Relaxed structures from a DFT study of In on B's site beside an adatom of H in free-standing monolayer h-BN

They can include metastable forms and reference structures, such as a clean host or a free molecule. Learned potentials proposed many of the starting structures, and made any amorphous part.

A slab (B80HInN81, charge -2, net moment 1 μB), relaxed in r2SCAN+rVV10:
163
Lattice="22.4948 0 0 -11.2474 19.4811 0 0 0 16" pbc="T T F"
N 3.747 7.941 6.748
B 2.495 8.66 6.742
B 4.996 8.66 6.742
N 2.496 10.104 6.718
N 4.996 10.103 6.724
B 1.246 10.824 6.729
B 3.745 10.825 6.717
B 6.246 10.824 6.743
N 1.245 12.268 6.728
N 3.744 12.267 6.72
B 2.496 12.99 6.731
B 4.995 12.99 6.745
N 2.499 5.783 6.833
N 4.997 5.775 6.817
N 7.497 5.773 6.824
B 1.244 6.495 6.835
B 3.745 6.496 6.796
B 6.245 6.493 6.799
B 8.747 6.493 6.826
N -1.253 7.941 6.832
N 1.246 7.942 6.773
N 6.247 7.938 6.764
N 8.747 7.937 6.805
B -2.502 8.658 6.84
B -0.004 8.659 6.783
B 7.496 8.659 6.775
B 9.997 8.659 6.826
N -2.502 10.103 6.805
N -0.004 10.104 6.752
N 7.496 10.102 6.765
N 9.996 10.101 6.824
B -3.751 10.823 6.826
B -1.253 10.824 6.773
B 8.746 10.826 6.8
N -3.751 12.266 6.82
N -1.253 12.268 6.767
N 6.243 12.265 6.751
N 8.744 12.265 6.819
B -2.502 12.988 6.798
B -0.004 12.989 6.753
B 7.493 12.989 6.799
N -2.502 14.431 6.81
N -0.004 14.432 6.769
N 2.495 14.432 6.755
N 4.992 14.431 6.777
N 7.488 14.425 6.837
B -3.752 15.153 6.846
B -1.253 15.153 6.8
B 1.247 15.154 6.776
B 3.746 15.155 6.787
B 6.244 15.155 6.84
N -1.251 16.596 6.823
N 1.247 16.596 6.81
N 3.744 16.596 6.837
B -0.002 17.318 6.83
B 2.498 17.318 6.845
H -10.818 19.233 6.836
B 7.497 0.001 6.896
B 9.998 0.001 6.87
B 12.499 0 6.888
N 7.497 1.444 6.892
N 9.998 1.444 6.88
N 12.499 1.443 6.913
B 6.241 2.165 6.907
B 8.746 2.165 6.879
B 11.25 2.164 6.896
N 3.748 3.614 6.948
N 6.247 3.61 6.881
N 8.748 3.608 6.867
N 11.249 3.607 6.896
B 2.493 4.337 6.931
B 4.992 4.329 6.88
B 7.495 4.329 6.856
B 9.998 4.328 6.871
B 12.501 4.327 6.92
N -0.004 5.782 6.913
N 9.998 5.772 6.854
N 12.498 5.771 6.904
B -1.252 6.494 6.906
B 11.248 6.493 6.87
B 13.75 6.491 6.919
N -3.751 7.937 6.887
N 11.247 7.936 6.854
N 13.747 7.935 6.893
N 16.247 7.934 6.909
B -4.998 8.656 6.883
B 12.498 8.658 6.87
B 14.998 8.656 6.893
N -5 10.1 6.854
N 12.496 10.1 6.865
N 14.996 10.1 6.876
B -6.25 10.822 6.866
B 11.246 10.825 6.855
B 13.745 10.824 6.877
N -6.249 12.264 6.868
N 11.245 12.265 6.881
N 13.745 12.265 6.89
B -7.5 12.987 6.894
B -5.001 12.988 6.851
B 9.994 12.993 6.882
B 12.493 12.993 6.907
N -7.497 14.426 6.92
N -5 14.43 6.864
B -6.251 15.153 6.902
B 8.737 15.153 6.934
N -6.248 16.594 6.917
N -3.749 16.595 6.865
N 6.238 16.592 6.917
B -5.002 17.318 6.903
B -2.501 17.318 6.854
B 4.997 17.318 6.911
N -9.938 18.724 6.876
N -4.995 18.76 6.921
N -2.499 18.76 6.871
N 0 18.76 6.859
N 2.498 18.76 6.892
B 2.504 0.012 6.997
B 4.999 0.002 6.959
B 15 -0.001 6.959
N 4.996 1.446 6.95
N 15.001 1.442 7.001
B 3.733 2.165 7.011
B 13.754 2.162 6.959
N 1.255 3.637 7.044
N 13.75 3.606 6.963
B -0.004 4.335 7.05
B 15.004 4.324 6.997
N -2.501 5.775 6.978
N 14.999 5.77 6.961
N 17.499 5.768 6.998
B -3.747 6.49 6.955
B 16.252 6.488 6.956
N 9.991 14.427 6.95
N 12.492 14.431 6.951
B 11.238 15.165 7.012
B 13.745 15.15 6.959
N -8.745 16.584 6.978
N 8.724 16.575 7.047
B -7.503 17.319 6.953
B 12.489 17.306 6.998
N -7.488 18.762 6.978
N 4.995 18.759 6.982
N 2.492 1.454 7.127
B 16.261 2.158 7.084
N 16.25 3.605 7.067
B -2.493 4.327 7.109
B 17.508 4.319 7.082
N 11.234 16.595 7.129
B 7.491 17.316 7.053
B 6.254 19.476 7.111
N 17.502 1.44 7.179
N -1.252 3.623 7.174
N 18.751 3.603 7.177
N 7.484 18.753 7.177
B 18.774 2.148 7.293
B 1.228 2.201 7.316
B 9.955 17.317 7.319
N 20.006 1.437 7.506
B -1.208 2.182 7.49
B 8.753 19.436 7.491
N 0.043 1.583 7.737
N 9.898 18.652 7.739
In -11.17 19.437 9.283

A slab (B80HInN81, charge +1), relaxed in HSE06:
163
Lattice="22.4557 0 0 -11.2278 19.4472 0 0 0 16" pbc="T T F"
B 4.992 8.645 6.93
N 2.492 10.085 6.931
N 4.989 10.084 6.904
N 7.486 10.082 6.945
B 3.74 10.805 6.911
B 6.237 10.801 6.92
N 3.74 12.246 6.918
N 6.235 12.243 6.932
B 4.986 12.965 6.938
H -10.625 19.101 6.874
N 4.992 5.765 7.043
N 7.488 5.763 7.048
B 3.748 6.492 7.02
B 6.243 6.485 7.008
B 8.738 6.482 7.049
N 1.244 7.926 7.023
N 3.743 7.926 6.953
N 6.239 7.923 6.953
N 8.735 7.922 7.011
B 2.493 8.647 6.961
B 7.488 8.642 6.964
B 9.983 8.639 7.047
N -0.004 10.085 7.014
N 9.981 10.08 7.041
B 1.244 10.806 6.966
B 8.733 10.798 6.996
N 1.244 12.247 6.968
N 8.732 12.241 7.023
B -0.003 12.967 7.017
B 2.491 12.967 6.953
B 7.48 12.955 6.994
N -0.003 14.408 7.041
N 2.492 14.409 6.989
N 4.986 14.407 6.99
B 1.244 15.128 7.032
B 3.738 15.128 7.018
N 8.737 3.604 7.134
B 5 4.332 7.145
B 7.493 4.327 7.108
B 9.986 4.323 7.133
N 2.498 5.775 7.09
N 9.984 5.762 7.1
B 1.246 6.493 7.108
B 11.231 6.48 7.126
N -1.252 7.925 7.128
N 11.23 7.92 7.102
B -2.5 8.645 7.145
B -0.005 8.647 7.051
B 12.477 8.637 7.139
N -2.498 10.084 7.108
N 12.475 10.079 7.137
B -3.745 10.803 7.141
B -1.251 10.805 7.055
B 11.228 10.795 7.103
N -3.745 12.245 7.142
N -1.251 12.246 7.053
N 11.226 12.238 7.146
B -2.497 12.965 7.105
B 9.976 12.951 7.126
N -2.498 14.407 7.124
N 7.476 14.397 7.058
B -1.249 15.127 7.094
B 6.228 15.123 7.073
N -1.249 16.569 7.123
N 1.246 16.569 7.077
N 3.739 16.569 7.091
B 0 17.289 7.114
B 2.491 17.29 7.109
N 0.002 18.73 7.147
B 7.499 0.006 7.228
B 9.986 0.004 7.167
B 12.477 0.003 7.172
N 7.489 1.445 7.206
N 9.984 1.443 7.171
N 12.481 1.443 7.203
B 6.249 2.172 7.225
B 8.74 2.166 7.168
B 11.234 2.163 7.181
N 6.242 3.606 7.157
N 11.232 3.602 7.174
B 12.48 4.321 7.207
B 2.509 4.352 7.231
N -0.003 5.774 7.234
N 12.478 5.761 7.185
B -1.255 6.492 7.223
B 13.725 6.479 7.214
N -3.745 7.922 7.206
N 13.724 7.919 7.186
N 16.219 7.918 7.228
B 14.971 8.637 7.199
B 17.464 8.641 7.202
N -4.991 10.081 7.175
N 14.97 10.079 7.188
B 13.722 10.795 7.176
B 16.218 10.797 7.188
N -6.238 12.239 7.203
N 13.721 12.239 7.209
B 12.472 12.95 7.218
B 14.972 12.95 7.235
B -4.99 12.961 7.187
N -4.992 14.405 7.214
N 9.973 14.394 7.232
B -3.742 15.125 7.182
B 8.713 15.099 7.202
N -3.744 16.568 7.209
N 6.227 16.564 7.199
B -2.492 17.289 7.173
B 4.979 17.288 7.187
N -2.491 18.73 7.188
N 2.495 18.73 7.172
B 14.966 0.003 7.253
N 14.978 1.442 7.312
N 4.994 1.45 7.323
B 13.728 2.162 7.259
N 3.748 3.613 7.256
N 13.727 3.601 7.265
B 14.973 4.32 7.313
N -2.499 5.767 7.315
N 14.973 5.759 7.275
N 17.468 5.756 7.333
B 16.219 6.478 7.278
B 18.708 6.485 7.283
N -7.483 14.394 7.293
N 12.469 14.397 7.312
B -6.235 15.118 7.273
N -6.238 16.567 7.309
B -4.982 17.288 7.271
N -4.979 18.731 7.291
N 4.985 18.728 7.283
B 5.022 0.013 7.356
B 3.758 2.185 7.384
B 16.223 2.161 7.416
N 16.222 3.599 7.402
N 1.264 3.652 7.419
B 17.467 4.317 7.428
B -0.003 4.356 7.426
B 11.214 15.1 7.366
B 13.728 15.092 7.351
N -8.727 16.542 7.423
N 8.697 16.527 7.391
B -7.473 17.279 7.378
B 7.454 17.272 7.397
N -7.461 18.734 7.427
B 2.567 0.036 7.48
B 17.444 0 7.457
N 17.474 1.438 7.542
B -2.506 4.34 7.479
B 12.48 17.206 7.472
N -9.909 18.685 7.463
N 2.498 1.467 7.589
N -1.254 3.636 7.596
N 18.719 3.594 7.553
N 11.206 16.55 7.572
N 7.452 18.715 7.574
B 18.721 2.155 7.688
B 1.285 2.278 7.782
B 9.896 17.193 7.761
N 19.975 1.43 7.976
B -1.253 2.255 7.991
B 8.647 19.402 7.979
N 0.065 1.747 8.32
N 9.744 18.512 8.306
In -11.149 19.394 9.126

A slab (B80HInN81, net moment 1 μB), relaxed in HSE06:
163
Lattice="22.4557 0 0 -11.2278 19.4472 0 0 0 16" pbc="T T F"
H -10.748 19.169 6.84
N 1.244 7.928 6.942
N 3.741 7.928 6.916
N 6.237 7.925 6.944
B 2.492 8.646 6.915
B 4.989 8.646 6.918
N -0.004 10.087 6.944
N 2.491 10.087 6.902
N 4.987 10.085 6.906
B 1.243 10.806 6.921
B 3.739 10.806 6.902
B 6.235 10.804 6.926
N 1.243 12.247 6.929
N 3.738 12.246 6.909
N 6.233 12.243 6.931
B 2.491 12.967 6.927
B 4.986 12.966 6.929
B 4.991 4.327 7.042
B 7.487 4.324 7.04
N 2.496 5.774 6.983
N 4.99 5.766 6.979
N 7.486 5.764 7.009
B 1.243 6.488 6.995
B 3.743 6.489 6.953
B 6.238 6.485 6.974
B 8.734 6.483 7.021
N -1.252 7.926 7.013
N 8.733 7.923 7.001
B -2.499 8.644 7.032
B -0.005 8.646 6.963
B 7.485 8.643 6.963
B 9.98 8.642 7.027
N -2.499 10.085 7.008
N 7.483 10.083 6.951
N 9.979 10.082 7.02
B -3.745 10.804 7.035
B -1.252 10.806 6.974
B 8.731 10.803 6.987
N -3.745 12.245 7.035
N -1.252 12.247 6.976
N 8.729 12.242 6.998
B -2.498 12.966 7.011
B -0.004 12.967 6.96
B 7.479 12.961 6.973
N -2.498 14.407 7.026
N -0.004 14.408 6.98
N 2.49 14.408 6.955
N 4.984 14.406 6.961
N 7.475 14.399 7.006
B -1.25 15.128 7.013
B 1.244 15.128 6.982
B 3.738 15.128 6.979
B 6.23 15.126 7.016
N -1.25 16.568 7.037
N 1.244 16.568 7.017
N 3.737 16.568 7.03
B -0.001 17.289 7.039
B 2.492 17.289 7.045
B 7.49 0.004 7.099
B 9.982 0.002 7.077
B 12.477 0.002 7.092
N 4.99 1.447 7.141
N 7.486 1.444 7.088
N 9.982 1.443 7.085
N 12.478 1.442 7.119
B 6.239 2.166 7.092
B 8.735 2.164 7.078
B 11.231 2.162 7.102
N 3.744 3.61 7.104
N 6.239 3.605 7.056
N 8.734 3.603 7.063
N 11.23 3.602 7.104
B 2.497 4.339 7.081
B 9.983 4.323 7.075
B 12.479 4.321 7.13
N -0.004 5.772 7.08
N 9.981 5.763 7.059
N 12.477 5.761 7.117
B -3.744 6.482 7.144
B -1.253 6.486 7.081
B 11.229 6.481 7.079
B 13.725 6.48 7.131
N -3.745 7.923 7.082
N 11.228 7.922 7.064
N 13.723 7.921 7.108
N 16.218 7.92 7.117
B 12.476 8.641 7.081
B 14.971 8.64 7.105
B 17.464 8.641 7.088
N -4.992 10.082 7.065
N 12.474 10.081 7.074
N 14.969 10.081 7.09
B 11.226 10.801 7.054
B 13.721 10.801 7.088
B 16.217 10.801 7.079
N -6.239 12.242 7.083
N 11.225 12.241 7.073
N 13.72 12.242 7.1
B -4.992 12.964 7.067
B 9.976 12.961 7.062
B 12.471 12.961 7.108
B 14.97 12.959 7.107
N -7.485 14.399 7.136
N -4.992 14.406 7.081
N 9.973 14.399 7.125
B -6.239 15.123 7.118
B -3.744 15.126 7.062
B 8.718 15.115 7.103
N -6.238 16.567 7.133
N -3.744 16.568 7.079
N 6.227 16.565 7.1
B -4.989 17.288 7.114
B -2.495 17.288 7.065
B 4.984 17.289 7.098
N -4.984 18.729 7.129
N -2.493 18.729 7.079
N 0 18.729 7.067
N 2.494 18.729 7.092
B 2.529 0.023 7.217
B 5.003 0.007 7.164
B 14.97 0.001 7.154
N 14.976 1.441 7.2
B 3.741 2.172 7.187
B 13.728 2.161 7.162
N 1.256 3.637 7.209
N 13.726 3.601 7.17
B -0.005 4.338 7.224
B 14.975 4.319 7.201
N -2.498 5.765 7.158
N 14.972 5.76 7.169
N 17.468 5.757 7.193
B 16.221 6.478 7.159
N 12.47 14.402 7.156
B 11.217 15.121 7.203
B 13.723 15.111 7.173
N 8.706 16.541 7.228
N -8.729 16.551 7.205
B 12.473 17.246 7.223
B -7.483 17.285 7.172
B 7.469 17.282 7.242
N -9.917 18.69 7.164
N -7.471 18.732 7.199
N 4.986 18.728 7.172
B 17.46 -0.002 7.304
N 2.492 1.458 7.326
B 16.227 2.158 7.279
N 16.222 3.599 7.265
B -2.496 4.327 7.293
B 17.472 4.315 7.275
N 11.211 16.561 7.338
N 17.473 1.439 7.375
N -1.251 3.621 7.367
N 18.719 3.596 7.37
N 7.467 18.721 7.379
B 1.251 2.23 7.512
B 18.732 2.151 7.492
B 9.923 17.25 7.525
N 19.973 1.435 7.724
B -1.227 2.208 7.709
B 8.703 19.408 7.716
N 0.052 1.638 7.978
N 9.837 18.586 7.985
In -11.095 19.376 9.16

A slab (B80HInN81, net moment 1 μB), relaxed in HSE06:
163
Lattice="22.4557 0 0 -11.2278 19.4472 0 0 0 16" pbc="T T F"
B 4.989 8.645 6.836
N 2.492 10.086 6.841
N 4.988 10.085 6.819
B 3.74 10.805 6.828
B 6.236 10.804 6.837
N 3.739 12.246 6.839
N 4.99 5.764 6.923
N 7.486 5.763 6.928
B 3.742 6.488 6.905
B 6.238 6.483 6.896
B 8.735 6.482 6.932
N 1.244 7.926 6.911
N 3.741 7.926 6.851
N 6.238 7.923 6.853
N 8.734 7.922 6.903
B -0.004 8.645 6.941
B 2.492 8.645 6.862
B 7.486 8.643 6.866
B 9.981 8.641 6.937
N -0.004 10.086 6.914
N 7.485 10.083 6.855
N 9.98 10.082 6.937
B 1.244 10.805 6.875
B 8.732 10.803 6.902
N 1.244 12.246 6.883
N 6.234 12.243 6.853
N 8.731 12.243 6.929
B -0.003 12.966 6.931
B 2.492 12.967 6.872
B 4.987 12.966 6.86
B 7.481 12.962 6.908
N 2.492 14.407 6.908
N 4.985 14.406 6.906
B 1.245 15.128 6.948
B 3.739 15.128 6.933
H -10.744 19.167 6.867
B 8.735 2.163 7.04
N 6.239 3.604 7.016
N 8.735 3.602 7.005
N 11.231 3.602 7.047
B 4.991 4.326 7.006
B 7.487 4.323 6.98
B 9.983 4.322 7.007
N 2.496 5.772 6.96
N 9.982 5.762 6.976
B 1.243 6.487 6.977
B 11.23 6.481 7.002
N -1.251 7.925 7.007
N 11.229 7.921 6.982
B -2.498 8.644 7.029
B 12.477 8.64 7.018
N -2.498 10.085 7.002
N 12.475 10.081 7.02
B -3.744 10.803 7.035
B -1.251 10.805 6.957
B 11.227 10.801 6.992
N -3.744 12.245 7.04
N -1.25 12.246 6.961
N 11.226 12.241 7.029
B -2.497 12.965 7.01
B 9.977 12.961 7.015
N -2.497 14.406 7.028
N -0.003 14.407 6.955
N 7.477 14.399 6.961
B -1.249 15.127 7.004
B 6.232 15.127 6.974
N -1.249 16.567 7.028
N 1.245 16.568 6.989
N 3.739 16.568 6.996
B 0 17.288 7.02
B 2.493 17.288 7.016
N 0.001 18.728 7.045
B 7.491 0.003 7.096
B 9.983 0.002 7.056
B 12.477 0.001 7.066
B 14.971 0.001 7.135
N 4.991 1.446 7.145
N 7.487 1.443 7.069
N 9.983 1.442 7.051
N 12.479 1.441 7.086
B 6.239 2.166 7.074
B 11.232 2.161 7.06
B 13.729 2.16 7.133
N 3.745 3.61 7.094
N 13.726 3.6 7.133
B 2.497 4.338 7.075
B 12.479 4.32 7.077
N -0.003 5.771 7.081
N 12.478 5.761 7.055
N 14.973 5.759 7.14
B -3.743 6.481 7.147
B -1.252 6.486 7.083
B 13.726 6.479 7.083
B 16.221 6.477 7.144
N -3.744 7.922 7.083
N 13.724 7.92 7.06
N 16.219 7.919 7.102
B -4.99 8.641 7.083
B 14.972 8.639 7.077
N -4.991 10.082 7.064
N 14.97 10.081 7.07
B 13.722 10.8 7.058
B 16.218 10.8 7.075
N -6.238 12.241 7.089
N 13.721 12.241 7.086
B -4.991 12.963 7.079
B 12.472 12.96 7.088
B 14.971 12.958 7.112
N -4.991 14.405 7.101
N 9.974 14.399 7.1
B -6.237 15.122 7.142
B -3.743 15.126 7.076
B 8.719 15.115 7.078
N -3.742 16.567 7.094
N 6.228 16.564 7.076
B -4.987 17.287 7.136
B -2.494 17.288 7.067
B 4.985 17.288 7.074
N -4.983 18.729 7.144
N -2.492 18.728 7.073
N 2.495 18.728 7.068
B 2.53 0.022 7.247
B 5.005 0.007 7.181
N 14.976 1.44 7.182
B 3.742 2.172 7.193
N 1.257 3.637 7.222
B -0.004 4.338 7.234
B 14.975 4.318 7.176
N -2.497 5.765 7.167
N 17.468 5.757 7.192
N -7.484 14.398 7.155
N 12.47 14.401 7.155
B 11.217 15.12 7.199
B 13.724 15.109 7.19
N -8.728 16.55 7.233
N 8.706 16.54 7.223
N -6.237 16.566 7.162
B 12.474 17.244 7.249
B -7.482 17.284 7.203
B 7.469 17.281 7.231
N -9.915 18.689 7.199
N -7.469 18.731 7.229
N 4.987 18.727 7.157
N 2.493 1.458 7.347
B 16.228 2.158 7.27
N 16.222 3.599 7.255
B -2.496 4.327 7.304
B 17.473 4.314 7.275
N 11.211 16.558 7.35
B 6.232 19.445 7.298
N 17.473 1.438 7.375
N -1.251 3.621 7.38
N 18.719 3.596 7.378
N 7.466 18.719 7.377
B 18.731 2.15 7.498
B 1.252 2.23 7.531
B 9.922 17.247 7.532
N 19.973 1.433 7.732
B -1.228 2.208 7.722
B 8.701 19.406 7.721
N 0.052 1.639 7.994
N 9.833 18.582 7.996
In -11.11 19.379 9.181

A slab (B80HInN81, charge -1), relaxed in HSE06:
163
Lattice="22.4557 0 0 -11.2278 19.4472 0 0 0 16" pbc="T T F"
N 1.246 7.928 6.727
N 3.743 7.927 6.734
B -0.002 8.643 6.731
B 2.493 8.644 6.718
N -0.002 10.086 6.707
N 2.493 10.086 6.706
B -1.249 10.804 6.723
B 1.246 10.805 6.702
B 3.741 10.805 6.728
N -1.249 12.245 6.717
N 1.245 12.246 6.702
N 3.74 12.245 6.734
B -2.497 12.965 6.745
B -0.002 12.966 6.711
B 2.494 12.966 6.722
N -2.496 14.405 6.75
N -0.002 14.406 6.721
N 2.492 14.405 6.739
B -1.249 15.126 6.74
B 1.247 15.127 6.738
B 7.485 0 6.819
B 9.982 0 6.798
B 12.479 -0.001 6.828
N 7.486 1.441 6.821
N 9.983 1.44 6.814
B 6.231 2.16 6.841
B 8.732 2.159 6.818
B 11.232 2.159 6.839
N 6.238 3.602 6.828
N 8.734 3.601 6.822
B 4.984 4.32 6.831
B 7.483 4.32 6.819
B 9.982 4.319 6.84
N -0.002 5.771 6.845
N 2.496 5.772 6.781
N 4.99 5.764 6.786
N 7.486 5.762 6.811
N 9.982 5.761 6.847
B -1.249 6.481 6.838
B 1.244 6.483 6.779
B 3.74 6.484 6.763
B 6.236 6.481 6.79
B 8.733 6.481 6.831
N -3.742 7.922 6.829
N -1.25 7.926 6.769
N 6.238 7.923 6.78
N 8.733 7.922 6.836
B -4.988 8.64 6.839
B -2.496 8.642 6.781
B 4.989 8.644 6.753
B 7.485 8.643 6.812
N -4.99 10.082 6.816
N -2.497 10.085 6.751
N 4.989 10.084 6.751
N 7.484 10.083 6.821
B -6.237 10.802 6.845
B -3.743 10.803 6.779
B 6.236 10.804 6.791
N -6.237 12.242 6.846
N -3.743 12.244 6.772
N 6.234 12.242 6.803
B -4.991 12.965 6.812
B 4.988 12.966 6.776
N -4.989 14.404 6.816
N 4.985 14.403 6.799
B -3.744 15.126 6.785
B 3.742 15.127 6.784
N -3.741 16.565 6.794
N -1.247 16.566 6.755
N 1.246 16.566 6.762
N 3.739 16.565 6.819
B -4.992 17.287 6.834
B -2.496 17.287 6.78
B 0 17.287 6.768
B 2.496 17.287 6.806
N -4.985 18.726 6.845
N -2.492 18.727 6.793
N 0.002 18.727 6.791
N 2.496 18.726 6.842
B 4.991 0.001 6.889
N 4.988 1.443 6.881
N 12.48 1.44 6.854
N 14.977 1.439 6.948
B 3.727 2.16 6.947
B 13.732 2.157 6.905
N 3.743 3.606 6.887
N 11.231 3.6 6.853
N 13.728 3.599 6.915
B 2.49 4.329 6.871
B 12.481 4.318 6.884
B 14.98 4.316 6.949
N -2.495 5.764 6.907
N 12.478 5.76 6.887
N 14.974 5.759 6.923
N 17.47 5.757 6.939
B -3.738 6.478 6.891
B 11.23 6.48 6.87
B 13.728 6.479 6.9
B 16.225 6.476 6.912
N 11.229 7.921 6.877
N 13.725 7.92 6.891
N 16.22 7.92 6.874
B 9.981 8.643 6.865
B 12.477 8.642 6.889
B 14.974 8.64 6.879
N 9.98 10.082 6.881
N 12.476 10.082 6.898
N 14.971 10.082 6.872
B 8.732 10.805 6.863
B 11.228 10.805 6.905
B 13.723 10.805 6.894
N 8.73 12.242 6.886
N 11.227 12.242 6.934
N 13.723 12.243 6.908
B -7.485 12.964 6.888
B 7.482 12.964 6.857
B 9.978 12.969 6.94
B 12.473 12.97 6.94
N -7.482 14.4 6.905
N 7.476 14.397 6.885
B -6.239 15.126 6.862
B 6.235 15.127 6.868
N -6.235 16.564 6.864
N 6.228 16.562 6.928
B -7.489 17.288 6.91
B 4.99 17.286 6.898
N -9.92 18.689 6.872
N -7.472 18.728 6.921
H -10.799 19.198 6.851
B 3.749 19.445 6.913
B 2.501 0.009 6.956
B 16.235 2.154 7.029
N 1.254 3.631 6.98
N 16.224 3.598 7.01
B -2.487 4.319 7.038
B -0.002 4.326 6.981
B 17.48 4.311 7.02
N 9.975 14.401 6.999
N 12.473 14.404 6.974
B -8.733 15.123 6.955
B 8.724 15.124 6.977
B 11.221 15.139 7.043
N -8.727 16.554 6.959
B 12.469 17.275 6.996
N 4.988 18.725 6.951
N 17.474 1.438 7.128
N 2.489 1.451 7.072
N -1.248 3.617 7.105
N 18.721 3.596 7.11
N 8.71 16.544 7.073
N 11.216 16.566 7.147
B 7.479 17.285 7.061
B 6.245 19.442 7.078
B 18.744 2.145 7.236
N 7.472 18.721 7.161
B 1.227 2.198 7.26
B 9.939 17.288 7.333
B -1.205 2.182 7.431
N 19.973 1.438 7.454
B 8.739 19.406 7.466
N 0.044 1.587 7.69
N 9.88 18.627 7.736
In 0.045 0.008 9.298

A slab (B80HInN81, charge +1, net moment 2 μB), relaxed in rev-vdW-DF2:
163
Lattice="22.5838 0 0 -11.2919 19.5581 0 0 0 16" pbc="T T F"
H -10.804 19.277 6.808
B 6.274 6.521 6.947
N 3.763 7.971 6.929
N 6.273 7.969 6.916
B 2.508 8.695 6.946
B 5.019 8.695 6.91
B 7.529 8.692 6.921
N 2.507 10.143 6.936
N 5.017 10.142 6.902
N 7.527 10.141 6.913
B 3.763 10.866 6.92
B 6.271 10.864 6.908
B 8.782 10.864 6.94
N 3.762 12.315 6.937
N 6.27 12.313 6.928
B 5.016 13.039 6.948
N 6.275 3.625 7.031
N 8.784 3.624 7.042
B 7.531 4.348 7.012
B 5.022 4.352 7.024
N 2.51 5.804 7.011
N 5.019 5.798 6.968
N 7.529 5.796 6.973
N 10.038 5.795 7.021
B 1.254 6.526 7.038
B 3.766 6.525 6.963
B 8.784 6.521 6.978
B 11.293 6.519 7.042
N 1.252 7.971 6.99
N 8.783 7.968 6.95
N 11.292 7.967 7.014
B -0.002 8.694 7.019
B 10.037 8.691 6.972
B 12.547 8.691 7.039
N -0.002 10.142 7
N 10.037 10.14 6.963
N 12.546 10.139 7.025
B -1.257 10.866 7.029
B 1.253 10.867 6.968
B 11.292 10.862 6.998
N -1.256 12.314 7.03
N 1.253 12.315 6.979
N 8.78 12.313 6.961
N 11.29 12.312 7.017
B 0 13.039 7.014
B 2.507 13.039 6.971
B 7.524 13.034 6.961
B 10.034 13.033 7.015
N -0.001 14.488 7.035
N 2.508 14.489 7.007
N 5.015 14.488 6.994
N 7.52 14.482 7.01
B 1.253 15.214 7.037
B 3.761 15.213 7.026
B 6.267 15.209 7.041
B 5.037 0.006 7.146
B 7.536 0.003 7.099
B 10.04 0.002 7.099
B 12.546 0.003 7.133
N 5.02 1.453 7.117
N 7.53 1.451 7.078
N 10.039 1.451 7.094
N 12.548 1.45 7.146
B 6.277 2.178 7.072
B 8.786 2.176 7.07
B 11.294 2.175 7.112
N 3.766 3.629 7.092
N 11.293 3.623 7.097
B 10.039 4.347 7.052
B 12.547 4.348 7.124
B 2.515 4.362 7.092
N -0.003 5.802 7.134
N 12.547 5.795 7.096
B -1.26 6.524 7.139
B 13.801 6.518 7.117
N -3.766 7.968 7.13
N -1.258 7.969 7.076
N 13.801 7.966 7.083
N 16.31 7.966 7.13
B -2.512 8.694 7.088
B 15.056 8.69 7.095
B 17.563 8.691 7.115
N -5.019 10.139 7.087
N -2.511 10.141 7.06
N 15.055 10.139 7.074
B -6.274 10.863 7.08
B -3.765 10.864 7.072
B 13.8 10.861 7.051
N -6.273 12.311 7.079
N -3.764 12.313 7.068
N 13.8 12.311 7.059
B -5.019 13.036 7.08
B -2.51 13.039 7.055
B 12.544 13.034 7.057
B 15.058 13.03 7.083
N -7.525 14.48 7.112
N -5.018 14.486 7.091
N -2.509 14.487 7.066
N 10.032 14.483 7.085
N 12.543 14.484 7.106
B -6.27 15.207 7.111
B -3.762 15.211 7.086
B -1.255 15.212 7.061
B 8.771 15.199 7.09
B 13.805 15.193 7.137
N -6.27 16.659 7.127
N -3.762 16.661 7.098
N -1.254 16.661 7.08
N 1.254 16.662 7.073
N 3.761 16.662 7.085
N 6.266 16.66 7.139
B -5.013 17.385 7.117
B -2.507 17.386 7.093
B 0.001 17.386 7.087
B 2.506 17.387 7.101
B 5.011 17.387 7.147
N -9.967 18.793 7.141
N -5.01 18.835 7.123
N -2.506 18.835 7.097
N 0.001 18.835 7.106
N 2.508 18.835 7.145
B 2.55 0.015 7.187
B 15.052 0.001 7.201
N 15.058 1.45 7.236
B 3.768 2.183 7.16
B 13.802 2.174 7.188
N 13.802 3.623 7.181
N 1.263 3.651 7.228
B 15.056 4.346 7.214
N -2.513 5.799 7.214
N 15.056 5.794 7.174
N 17.565 5.792 7.226
B -3.767 6.522 7.19
B 16.31 6.518 7.177
B 11.286 15.204 7.152
N -8.774 16.643 7.175
N 8.762 16.639 7.228
B 12.554 17.343 7.185
B -7.519 17.38 7.155
N -7.509 18.835 7.179
N 5.013 18.835 7.222
B 17.552 0 7.337
N 2.508 1.461 7.286
B 16.312 2.175 7.306
N 16.311 3.622 7.285
B 17.565 4.344 7.301
B -2.516 4.357 7.332
B -0.001 4.362 7.259
N 11.281 16.655 7.282
B 7.513 17.378 7.262
N 17.568 1.449 7.397
N -1.26 3.641 7.393
N 18.821 3.62 7.394
N 7.509 18.829 7.396
B 1.268 2.226 7.469
B 18.828 2.169 7.496
B 9.998 17.347 7.467
N 20.082 1.445 7.687
B -1.248 2.214 7.676
B 8.751 19.532 7.676
N 0.042 1.619 7.909
N 9.911 18.712 7.907
In -11.148 19.475 9.192
